Relaxed crystal structures

U2B3C2 (Cmmm), relaxed in r2SCAN:
{"group": "Cmmm", "cell": {"a": 3.351, "b": 13.475, "c": 3.706}, "sites": [["U", "4j", 0, 0.1302, 0.5], ["B", "4i", 0, 0.2795, 0], ["C", "4i", 0, 0.3922, 0], ["B", "2b", 0.5, 0, 0]]}
